Relaxed crystal structures

Dy10Sn3Sb3 (P-62m), relaxed in r2SCAN+rVV10:
{"group": "P-62m", "cell": {"a": 8.897, "c": 6.383}, "sites": [["Dy", "3f", 0.2422, 0, 0], ["Dy", "3g", 0.7568, 0, 0.5], ["Dy", "4h", "1/3", "2/3", 0.2507], ["Sn", "3f", 0.6084, 0, 0], ["Sb", "3g", 0.3901, 0, 0.5]]}

Zr10Al3Sb3 (P-62m), relaxed in r2SCAN+rVV10:
{"group": "P-62m", "cell": {"a": 8.353, "c": 5.695}, "sites": [["Zr", "3f", 0.2492, 0, 0], ["Zr", "3g", 0.7551, 0, 0.5], ["Zr", "4h", "1/3", "2/3", 0.2433], ["Al", "3f", 0.6106, 0, 0], ["Sb", "3g", 0.3964, 0, 0.5]]}

Y10Sb3Te3 (P-62m), relaxed in r2SCAN+rVV10:
{"group": "P-62m", "cell": {"a": 8.997, "c": 6.191}, "sites": [["Y", "3f", 0.252, 0, 0], ["Y", "3g", 0.7473, 0, 0.5], ["Y", "4h", "1/3", "2/3", 0.2491], ["Sb", "3f", 0.6144, 0, 0], ["Te", "3g", 0.3843, 0, 0.5]]}

Tb10Si3Sb3 (P-62m), relaxed in r2SCAN+rVV10:
{"group": "P-62m", "cell": {"a": 8.705, "c": 6.34}, "sites": [["Tb", "3f", 0.2447, 0, 0], ["Tb", "3g", 0.7568, 0, 0.5], ["Tb", "4h", "1/3", "2/3", 0.2396], ["Si", "3f", 0.6117, 0, 0], ["Sb", "3g", 0.3941, 0, 0.5]]}

La10Pb3Sb3 (P-62m), relaxed in r2SCAN+rVV10:
{"group": "P-62m", "cell": {"a": 9.614, "c": 6.758}, "sites": [["La", "3f", 0.2569, 0, 0], ["La", "3g", 0.7419, 0, 0.5], ["La", "4h", "1/3", "2/3", 0.2517], ["Pb", "3f", 0.6146, 0, 0], ["Sb", "3g", 0.3823, 0, 0.5]]}

La10Sn3Sb3 (P-62m), relaxed in r2SCAN+rVV10:
{"group": "P-62m", "cell": {"a": 9.583, "c": 6.738}, "sites": [["La", "3f", 0.258, 0, 0], ["La", "3g", 0.7407, 0, 0.5], ["La", "4h", "1/3", "2/3", 0.2487], ["Sn", "3f", 0.6151, 0, 0], ["Sb", "3g", 0.3826, 0, 0.5]]}

Tb10In3Sb3 (P-62m), relaxed in r2SCAN+rVV10:
{"group": "P-62m", "cell": {"a": 8.932, "c": 6.532}, "sites": [["Tb", "3f", 0.2376, 0, 0], ["Tb", "3g", 0.7608, 0, 0.5], ["Tb", "4h", "1/3", "2/3", 0.2477], ["In", "3f", 0.6045, 0, 0], ["Sb", "3g", 0.3937, 0, 0.5]]}

Y10Tl3Sb3 (P-62m), relaxed in r2SCAN+rVV10:
{"group": "P-62m", "cell": {"a": 8.906, "c": 6.562}, "sites": [["Y", "3f", 0.2394, 0, 0], ["Y", "3g", 0.7596, 0, 0.5], ["Y", "4h", "1/3", "2/3", 0.2475], ["Tl", "3f", 0.606, 0, 0], ["Sb", "3g", 0.3933, 0, 0.5]]}

Sc10Ga3Sb3 (P-62m), relaxed in r2SCAN+rVV10:
{"group": "P-62m", "cell": {"a": 8.184, "c": 5.98}, "sites": [["Sc", "3f", 0.2391, 0, 0], ["Sc", "3g", 0.7637, 0, 0.5], ["Sc", "4h", "1/3", "2/3", 0.2382], ["Ga", "3f", 0.6084, 0, 0], ["Sb", "3g", 0.3978, 0, 0.5]]}

Sm10Sb3Te3 (P-62m), relaxed in r2SCAN+rVV10:
{"group": "P-62m", "cell": {"a": 9.16, "c": 6.291}, "sites": [["Sm", "3f", 0.2542, 0, 0], ["Sm", "3g", 0.7455, 0, 0.5], ["Sm", "4h", "1/3", "2/3", 0.2484], ["Sb", "3f", 0.615, 0, 0], ["Te", "3g", 0.384, 0, 0.5]]}

Ti10Ga3Sb3 (P-62m), relaxed in r2SCAN+rVV10:
{"group": "P-62m", "cell": {"a": 7.791, "c": 5.291}, "sites": [["Ti", "3f", 0.2496, 0, 0], ["Ti", "3g", 0.7606, 0, 0.5], ["Ti", "4h", "1/3", "2/3", 0.2399], ["Ga", "3f", 0.6135, 0, 0], ["Sb", "3g", 0.3974, 0, 0.5]]}

Zr10Ga3Sb3 (P-62m), relaxed in r2SCAN+rVV10:
{"group": "P-62m", "cell": {"a": 8.296, "c": 5.689}, "sites": [["Zr", "3f", 0.2518, 0, 0], ["Zr", "3g", 0.7535, 0, 0.5], ["Zr", "4h", "1/3", "2/3", 0.2426], ["Ga", "3f", 0.613, 0, 0], ["Sb", "3g", 0.3947, 0, 0.5]]}

Hf10In3Sb3 (P-62m), relaxed in r2SCAN+rVV10:
{"group": "P-62m", "cell": {"a": 8.369, "c": 5.671}, "sites": [["Hf", "3f", 0.2465, 0, 0], ["Hf", "3g", 0.758, 0, 0.5], ["Hf", "4h", "1/3", "2/3", 0.2489], ["In", "3f", 0.6084, 0, 0], ["Sb", "3g", 0.3944, 0, 0.5]]}

Tb10In3Sb3 (P-62m), no spin, relaxed in r2SCAN+rVV10:
{"group": "P-62m", "cell": {"a": 8.932, "c": 6.532}, "sites": [["Tb", "3f", 0.2376, 0, 0], ["Tb", "3g", 0.7608, 0, 0.5], ["Tb", "4h", "1/3", "2/3", 0.2477], ["In", "3f", 0.6045, 0, 0], ["Sb", "3g", 0.3937, 0, 0.5]]}
